Relaxed structures from a DFT study of these cases:
- a 2-atom Pd cluster on bare AlN(10-10)
- a single Pd adatom on bare AlN(10-10)
- a 3-atom Pd cluster on bare AlN(10-10)
- a 4-atom Pd cluster on bare AlN(10-10)
- a 5-atom Pd cluster on bare AlN(10-10)
- a 6-atom Pd cluster on bare AlN(10-10)

They can include metastable forms and reference structures, such as a clean host or a free molecule. Learned potentials proposed many of the starting structures, and made any amorphous part.

A slab (Al48N48Pd6), relaxed in r2SCAN+rVV10 with the first 48 atoms held:
102
Lattice="10.556 0 0 -4.6852 8.7729 0 0 0 27.4" pbc="T T F"
N 8.3 0.931 2
N 0.482 2.393 2
N 3.22 3.856 2
N 5.958 5.318 2
N -1.861 6.78 2
N 0.877 8.242 2
Al 1.306 0.851 2.201
Al 4.044 2.313 2.201
Al 6.782 3.775 2.201
Al -1.037 5.237 2.201
Al 1.701 6.699 2.201
Al 4.439 8.161 2.201
Al 6.656 0.716 2.763
N 3.024 0.928 2.84
Al -1.162 2.178 2.763
N 5.762 2.39 2.84
Al 1.576 3.64 2.763
N -2.057 3.853 2.84
Al 4.313 5.102 2.763
N 0.681 5.315 2.84
Al -3.505 6.564 2.763
N 3.419 6.777 2.84
Al -0.767 8.026 2.763
N -4.399 8.239 2.84
N 6.92 0.221 4.64
N -0.898 1.683 4.64
N 1.84 3.146 4.64
N 4.577 4.608 4.64
N -3.241 6.07 4.64
N -0.503 7.532 4.64
Al -0.01 0.019 4.68
Al 2.728 1.482 4.68
Al 5.466 2.944 4.68
Al -2.352 4.406 4.68
Al 0.386 5.868 4.68
Al 3.124 7.33 4.68
Al 5.277 0.003 5.512
N 1.644 0.218 5.535
Al 8.015 1.465 5.512
N 4.381 1.681 5.535
Al 0.197 2.927 5.512
N 7.119 3.143 5.535
Al 2.935 4.389 5.512
N -0.699 4.605 5.535
Al 5.672 5.852 5.512
N 2.039 6.067 5.535
Al -2.146 7.314 5.512
N 4.776 7.529 5.535
N 8.29 0.952 7.295
Al 4.096 2.199 7.347
N 0.476 2.411 7.312
Al 6.844 3.662 7.342
N 3.195 3.869 7.338
Al -0.969 5.123 7.35
N 5.946 5.333 7.327
Al 1.761 6.583 7.343
N -1.862 6.803 7.326
Al 4.5 8.053 7.342
N 0.868 8.261 7.306
Al 1.368 0.735 7.351
Al 6.636 0.763 8.16
N 3.011 0.964 8.246
Al -1.183 2.217 8.169
N 5.737 2.432 8.227
Al 1.539 3.648 8.222
N 8.477 3.886 8.22
Al 4.297 5.115 8.177
N 0.682 5.334 8.236
Al -3.511 6.59 8.177
N 3.418 6.781 8.227
Al -0.77 8.072 8.194
N 6.147 8.243 8.224
N 6.941 0.21 9.901
N -0.873 1.656 9.912
N 7.323 6.043 10.03
Al 3.121 7.336 10.037
N -0.48 7.507 9.994
Al 0.033 0.029 10.07
Al 2.735 1.445 10.126
Al 5.495 2.885 10.086
N 1.819 3.119 10.083
Al -2.311 4.364 10.09
N 4.58 4.586 10.051
Al 0.369 5.822 10.084
Al 2.861 4.478 10.698
Al 5.622 5.958 10.674
Al -2.174 7.414 10.671
Al 5.331 0 10.815
Al 8.048 1.446 10.775
N 1.662 0.177 10.881
N 4.405 1.636 10.889
Al 0.08 2.95 10.878
N 7.151 3.1 10.853
N -0.689 4.583 10.863
N 2.043 6.066 10.912
N 4.787 7.531 10.893
Pd 1.669 7.331 12.604
Pd 3.923 8.53 12.588
Pd 7.255 2.292 12.848
Pd 5.018 1.115 12.894
Pd -0.716 1.999 13.014
Pd 6.947 0.328 14.478

A slab (Al48N48Pd6), relaxed in r2SCAN+rVV10 with the first 48 atoms held:
102
Lattice="10.556 0 0 -4.6852 8.7729 0 0 0 27.4" pbc="T T F"
N 8.3 0.931 2
N 0.482 2.393 2
N 3.22 3.856 2
N 5.958 5.318 2
N -1.861 6.78 2
N 0.877 8.242 2
Al 1.306 0.851 2.201
Al 4.044 2.313 2.201
Al 6.782 3.775 2.201
Al -1.037 5.237 2.201
Al 1.701 6.699 2.201
Al 4.439 8.161 2.201
Al 6.656 0.716 2.763
N 3.024 0.928 2.84
Al -1.162 2.178 2.763
N 5.762 2.39 2.84
Al 1.576 3.64 2.763
N -2.057 3.853 2.84
Al 4.313 5.102 2.763
N 0.681 5.315 2.84
Al -3.505 6.564 2.763
N 3.419 6.777 2.84
Al -0.767 8.026 2.763
N -4.399 8.239 2.84
N 6.92 0.221 4.64
N -0.898 1.683 4.64
N 1.84 3.146 4.64
N 4.577 4.608 4.64
N -3.241 6.07 4.64
N -0.503 7.532 4.64
Al -0.01 0.019 4.68
Al 2.728 1.482 4.68
Al 5.466 2.944 4.68
Al -2.352 4.406 4.68
Al 0.386 5.868 4.68
Al 3.124 7.33 4.68
Al 5.277 0.003 5.512
N 1.644 0.218 5.535
Al 8.015 1.465 5.512
N 4.381 1.681 5.535
Al 0.197 2.927 5.512
N 7.119 3.143 5.535
Al 2.935 4.389 5.512
N -0.699 4.605 5.535
Al 5.672 5.852 5.512
N 2.039 6.067 5.535
Al -2.146 7.314 5.512
N 4.776 7.529 5.535
N 8.29 0.951 7.329
Al 4.101 2.199 7.347
N 0.486 2.419 7.331
Al 6.841 3.664 7.341
N 3.208 3.873 7.313
Al -0.976 5.124 7.346
N 5.945 5.336 7.295
Al 1.754 6.58 7.348
N -1.868 6.8 7.308
Al 4.5 8.049 7.344
N 0.855 8.256 7.326
Al 1.375 0.741 7.35
Al 6.639 0.725 8.178
Al -1.162 2.199 8.177
N 5.757 2.393 8.223
Al 1.579 3.682 8.211
N -2.059 3.855 8.224
Al 4.29 5.154 8.169
N 0.66 5.334 8.242
Al 7.025 6.607 8.161
N 3.395 6.819 8.214
Al -0.797 8.043 8.204
N -4.417 8.281 8.223
N 3.017 0.954 8.257
N 4.592 4.598 9.916
N -3.229 6.051 9.897
N 6.92 0.19 10.041
N -0.875 1.66 10.04
Al 5.463 2.951 10.036
N 1.855 3.13 10.043
Al -2.346 4.411 10.045
N -0.485 7.512 10.022
Al 2.714 1.445 10.114
Al 0.446 5.849 10.111
Al 3.136 7.248 10.095
Al -4.66 8.727 10.093
Al 5.213 0.085 10.702
Al 7.97 1.544 10.668
Al 0.157 3.033 10.692
Al 5.693 5.844 10.78
Al -2.173 7.265 10.848
N 1.667 0.168 10.898
N 4.393 1.68 10.922
N 7.129 3.11 10.858
Al 2.976 4.441 10.865
N -0.696 4.595 10.913
N 2.076 6.006 10.889
N 4.783 7.486 10.851
Pd 4.224 3.071 12.533
Pd 6.608 4.331 12.562
Pd -1.666 5.559 12.614
Pd 5.26 6.818 12.891
Pd -3.051 8.025 12.921
Pd 7.127 6.01 14.52

A slab (Al48N48Pd6), relaxed in PBEsol with the first 48 atoms held:
102
Lattice="10.556 0 0 -4.6852 8.7729 0 0 0 27.4" pbc="T T F"
N 8.3 0.931 2
N 0.482 2.393 2
N 3.22 3.856 2
N 5.958 5.318 2
N -1.861 6.78 2
N 0.877 8.242 2
Al 1.306 0.851 2.201
Al 4.044 2.313 2.201
Al 6.782 3.775 2.201
Al -1.037 5.237 2.201
Al 1.701 6.699 2.201
Al 4.439 8.161 2.201
Al 6.656 0.716 2.763
N 3.024 0.928 2.84
Al -1.162 2.178 2.763
N 5.762 2.39 2.84
Al 1.576 3.64 2.763
N -2.057 3.853 2.84
Al 4.313 5.102 2.763
N 0.681 5.315 2.84
Al -3.505 6.564 2.763
N 3.419 6.777 2.84
Al -0.767 8.026 2.763
N -4.399 8.239 2.84
N 6.92 0.221 4.64
N -0.898 1.683 4.64
N 1.84 3.146 4.64
N 4.577 4.608 4.64
N -3.241 6.07 4.64
N -0.503 7.532 4.64
Al -0.01 0.019 4.68
Al 2.728 1.482 4.68
Al 5.466 2.944 4.68
Al -2.352 4.406 4.68
Al 0.386 5.868 4.68
Al 3.124 7.33 4.68
Al 5.277 0.003 5.512
N 1.644 0.218 5.535
Al 8.015 1.465 5.512
N 4.381 1.681 5.535
Al 0.197 2.927 5.512
N 7.119 3.143 5.535
Al 2.935 4.389 5.512
N -0.699 4.605 5.535
Al 5.672 5.852 5.512
N 2.039 6.067 5.535
Al -2.146 7.314 5.512
N 4.776 7.529 5.535
N 8.289 0.952 7.29
Al 4.087 2.193 7.349
N 0.474 2.411 7.318
Al 6.84 3.666 7.34
N 3.19 3.871 7.34
Al -0.961 5.134 7.349
N 5.946 5.339 7.323
N -1.857 6.813 7.34
Al 4.495 8.055 7.345
N 0.867 8.258 7.318
Al 1.367 0.734 7.358
Al 1.764 6.584 7.357
Al 6.645 0.757 8.175
Al 9.366 2.21 8.175
N 5.736 2.421 8.206
Al 1.538 3.648 8.238
N -2.068 3.891 8.206
Al 4.301 5.128 8.194
Al -3.52 6.589 8.194
N 3.418 6.794 8.244
Al -0.752 8.062 8.238
N 6.143 8.249 8.244
N 3.003 0.947 8.276
N 0.678 5.343 8.276
N 6.97 0.223 9.921
N 9.629 1.643 9.921
Al 5.421 2.88 10.041
Al -2.274 4.407 10.041
N 4.565 4.585 10.012
N -3.214 6.068 10.012
Al 2.775 1.451 10.144
N 1.816 3.099 10.088
Al 0.385 5.812 10.144
Al 3.146 7.321 10.07
N -0.451 7.525 10.088
Al 5.856 8.768 10.069
N 7.097 3.184 10.749
Al 2.883 4.445 10.71
Al -2.163 7.388 10.71
Al 5.374 0.078 10.909
Al 7.99 1.513 10.882
N 4.42 1.638 10.927
Al 0.081 2.889 10.909
N -0.685 4.549 10.927
Al 5.719 5.765 10.914
N 1.655 0.178 10.96
N 2.066 6.035 10.96
N 4.834 7.421 10.952
Pd 0.568 1.034 12.541
Pd 6.683 3.958 12.531
Pd 1.96 7.415 12.54
Pd 4.189 8.629 12.508
Pd 6.574 1.24 12.983
Pd 9.004 2.538 12.983

A slab (Al48N48Pd6), relaxed in rev-vdW-DF2 with the first 48 atoms held:
102
Lattice="10.556 0 0 -4.6852 8.7729 0 0 0 27.4" pbc="T T F"
N 8.3 0.931 2
N 0.482 2.393 2
N 3.22 3.856 2
N 5.958 5.318 2
N -1.861 6.78 2
N 0.877 8.242 2
Al 1.306 0.851 2.201
Al 4.044 2.313 2.201
Al 6.782 3.775 2.201
Al -1.037 5.237 2.201
Al 1.701 6.699 2.201
Al 4.439 8.161 2.201
Al 6.656 0.716 2.763
N 3.024 0.928 2.84
Al -1.162 2.178 2.763
N 5.762 2.39 2.84
Al 1.576 3.64 2.763
N -2.057 3.853 2.84
Al 4.313 5.102 2.763
N 0.681 5.315 2.84
Al -3.505 6.564 2.763
N 3.419 6.777 2.84
Al -0.767 8.026 2.763
N -4.399 8.239 2.84
N 6.92 0.221 4.64
N -0.898 1.683 4.64
N 1.84 3.146 4.64
N 4.577 4.608 4.64
N -3.241 6.07 4.64
N -0.503 7.532 4.64
Al -0.01 0.019 4.68
Al 2.728 1.482 4.68
Al 5.466 2.944 4.68
Al -2.352 4.406 4.68
Al 0.386 5.868 4.68
Al 3.124 7.33 4.68
Al 5.277 0.003 5.512
N 1.644 0.218 5.535
Al 8.015 1.465 5.512
N 4.381 1.681 5.535
Al 0.197 2.927 5.512
N 7.119 3.143 5.535
Al 2.935 4.389 5.512
N -0.699 4.605 5.535
Al 5.672 5.852 5.512
N 2.039 6.067 5.535
Al -2.146 7.314 5.512
N 4.776 7.529 5.535
N 8.289 0.953 7.3
N 0.473 2.411 7.326
Al 6.841 3.664 7.346
N 3.191 3.871 7.345
N 5.946 5.339 7.328
N -1.858 6.813 7.345
Al 4.495 8.056 7.348
N 0.867 8.26 7.326
Al 1.367 0.735 7.362
Al 4.09 2.192 7.355
Al -0.962 5.132 7.355
Al 1.763 6.584 7.362
Al 6.647 0.755 8.197
Al 9.366 2.207 8.197
N 5.738 2.421 8.221
Al 1.539 3.649 8.248
N -2.069 3.889 8.221
Al 4.301 5.128 8.205
Al -3.52 6.589 8.205
Al -0.754 8.061 8.248
N 3.003 0.948 8.284
N 0.677 5.343 8.284
N 3.417 6.796 8.252
N 6.142 8.251 8.251
N 6.968 0.224 9.955
N 9.629 1.645 9.955
N 4.566 4.586 10.028
N -3.216 6.067 10.028
Al 5.427 2.882 10.059
N 1.818 3.099 10.104
Al -2.279 4.404 10.059
Al 3.146 7.321 10.079
N -0.452 7.525 10.104
Al 5.856 8.768 10.079
Al 2.774 1.451 10.156
Al 0.386 5.813 10.156
Al 2.888 4.439 10.744
Al -2.161 7.38 10.744
N 7.098 3.183 10.789
Al 5.368 0.074 10.942
Al 7.99 1.512 10.93
N 4.419 1.638 10.939
Al 0.087 2.891 10.942
N -0.684 4.55 10.939
Al 5.716 5.77 10.94
N 1.653 0.175 10.967
N 2.07 6.035 10.967
N 4.831 7.428 10.961
Pd 0.604 1.042 12.606
Pd 6.661 4 12.585
Pd 1.933 7.388 12.606
Pd 4.197 8.614 12.573
Pd 6.557 1.237 13.059
Pd 9.016 2.55 13.059

A slab (Al48N48Pd6), relaxed in PBEsol with the first 48 atoms held:
102
Lattice="10.556 0 0 -4.6852 8.7729 0 0 0 27.4" pbc="T T F"
N 8.3 0.931 2
N 0.482 2.393 2
N 3.22 3.856 2
N 5.958 5.318 2
N -1.861 6.78 2
N 0.877 8.242 2
Al 1.306 0.851 2.201
Al 4.044 2.313 2.201
Al 6.782 3.775 2.201
Al -1.037 5.237 2.201
Al 1.701 6.699 2.201
Al 4.439 8.161 2.201
Al 6.656 0.716 2.763
N 3.024 0.928 2.84
Al -1.162 2.178 2.763
N 5.762 2.39 2.84
Al 1.576 3.64 2.763
N -2.057 3.853 2.84
Al 4.313 5.102 2.763
N 0.681 5.315 2.84
Al -3.505 6.564 2.763
N 3.419 6.777 2.84
Al -0.767 8.026 2.763
N -4.399 8.239 2.84
N 6.92 0.221 4.64
N -0.898 1.683 4.64
N 1.84 3.146 4.64
N 4.577 4.608 4.64
N -3.241 6.07 4.64
N -0.503 7.532 4.64
Al -0.01 0.019 4.68
Al 2.728 1.482 4.68
Al 5.466 2.944 4.68
Al -2.352 4.406 4.68
Al 0.386 5.868 4.68
Al 3.124 7.33 4.68
Al 5.277 0.003 5.512
N 1.644 0.218 5.535
Al 8.015 1.465 5.512
N 4.381 1.681 5.535
Al 0.197 2.927 5.512
N 7.119 3.143 5.535
Al 2.935 4.389 5.512
N -0.699 4.605 5.535
Al 5.672 5.852 5.512
N 2.039 6.067 5.535
Al -2.146 7.314 5.512
N 4.776 7.529 5.535
N 8.29 0.952 7.334
N 0.488 2.42 7.336
N 3.208 3.873 7.315
N 5.946 5.336 7.295
N -1.868 6.802 7.309
Al 4.5 8.05 7.349
N 0.854 8.257 7.328
Al 1.375 0.741 7.359
Al 4.102 2.197 7.356
Al 6.841 3.661 7.351
Al -0.975 5.121 7.353
Al 1.753 6.58 7.354
Al 6.639 0.723 8.192
Al -1.159 2.195 8.191
N 5.757 2.393 8.243
Al 1.583 3.679 8.226
N -2.057 3.854 8.244
Al 4.288 5.155 8.169
Al 7.024 6.608 8.161
N 3.395 6.824 8.229
Al -0.796 8.045 8.212
N -4.42 8.284 8.244
N 3.012 0.957 8.28
N 0.66 5.333 8.256
N 4.59 4.602 9.911
N -3.228 6.052 9.895
N -0.483 7.511 10.024
N 6.921 0.186 10.055
Al 2.716 1.444 10.146
N -0.871 1.658 10.059
Al 5.454 2.95 10.061
N 1.859 3.136 10.064
Al -2.345 4.413 10.067
Al 0.45 5.85 10.125
Al 3.138 7.243 10.114
Al 5.898 8.716 10.123
Al 5.211 0.081 10.726
Al 7.969 1.543 10.685
Al 0.159 3.038 10.713
Al 5.701 5.827 10.789
N 1.667 0.165 10.948
N 7.125 3.114 10.896
Al 2.989 4.45 10.896
N 2.071 6.013 10.921
Al -2.165 7.253 10.853
N 4.78 7.478 10.901
N 4.389 1.677 10.969
N -0.697 4.606 10.959
Pd 4.278 3.109 12.518
Pd 6.651 4.324 12.561
Pd -1.649 5.56 12.615
Pd 5.27 6.772 12.891
Pd -3.046 8.002 12.908
Pd 7.155 5.998 14.482

A slab (Al48N48Pd6), relaxed in rev-vdW-DF2 with the first 48 atoms held:
102
Lattice="10.556 0 0 -4.6852 8.7729 0 0 0 27.4" pbc="T T F"
N 8.3 0.931 2
N 0.482 2.393 2
N 3.22 3.856 2
N 5.958 5.318 2
N -1.861 6.78 2
N 0.877 8.242 2
Al 1.306 0.851 2.201
Al 4.044 2.313 2.201
Al 6.782 3.775 2.201
Al -1.037 5.237 2.201
Al 1.701 6.699 2.201
Al 4.439 8.161 2.201
Al 6.656 0.716 2.763
N 3.024 0.928 2.84
Al -1.162 2.178 2.763
N 5.762 2.39 2.84
Al 1.576 3.64 2.763
N -2.057 3.853 2.84
Al 4.313 5.102 2.763
N 0.681 5.315 2.84
Al -3.505 6.564 2.763
N 3.419 6.777 2.84
Al -0.767 8.026 2.763
N -4.399 8.239 2.84
N 6.92 0.221 4.64
N -0.898 1.683 4.64
N 1.84 3.146 4.64
N 4.577 4.608 4.64
N -3.241 6.07 4.64
N -0.503 7.532 4.64
Al -0.01 0.019 4.68
Al 2.728 1.482 4.68
Al 5.466 2.944 4.68
Al -2.352 4.406 4.68
Al 0.386 5.868 4.68
Al 3.124 7.33 4.68
Al 5.277 0.003 5.512
N 1.644 0.218 5.535
Al 8.015 1.465 5.512
N 4.381 1.681 5.535
Al 0.197 2.927 5.512
N 7.119 3.143 5.535
Al 2.935 4.389 5.512
N -0.699 4.605 5.535
Al 5.672 5.852 5.512
N 2.039 6.067 5.535
Al -2.146 7.314 5.512
N 4.776 7.529 5.535
N 8.29 0.952 7.34
N 0.486 2.421 7.341
N 3.208 3.876 7.323
N 5.945 5.338 7.305
N -1.87 6.802 7.318
N 0.854 8.258 7.335
Al 1.375 0.74 7.363
Al 4.102 2.198 7.36
Al 6.841 3.662 7.354
Al -0.975 5.123 7.357
Al 1.754 6.58 7.36
Al 4.5 8.048 7.355
Al 6.639 0.724 8.205
Al -1.161 2.196 8.202
Al 1.581 3.68 8.236
N -2.059 3.857 8.249
Al 4.291 5.152 8.192
Al 7.025 6.606 8.184
N 3.395 6.822 8.24
Al -0.796 8.043 8.227
N 3.014 0.957 8.284
N 5.756 2.395 8.25
N 0.659 5.335 8.267
N -4.419 8.283 8.251
N 4.592 4.599 9.946
N -3.228 6.051 9.93
N -0.485 7.509 10.047
N 6.923 0.187 10.074
N -0.873 1.658 10.074
Al 5.458 2.947 10.074
N 1.858 3.132 10.077
Al -2.345 4.409 10.078
Al 0.449 5.848 10.142
Al 3.138 7.245 10.13
Al 5.897 8.721 10.13
Al 2.719 1.443 10.152
Al 7.972 1.538 10.726
Al 0.162 3.028 10.749
Al 5.217 0.072 10.763
Al 5.699 5.832 10.833
N 7.125 3.114 10.912
Al 2.982 4.444 10.923
N 2.072 6.013 10.941
Al -2.167 7.257 10.893
N 4.783 7.482 10.909
N 1.667 0.168 10.952
N 4.393 1.675 10.977
N -0.698 4.6 10.966
Pd 4.222 3.076 12.591
Pd 6.638 4.319 12.624
Pd -1.627 5.566 12.676
Pd 5.251 6.81 12.948
Pd -3.029 8.047 12.969
Pd 7.151 6.018 14.568
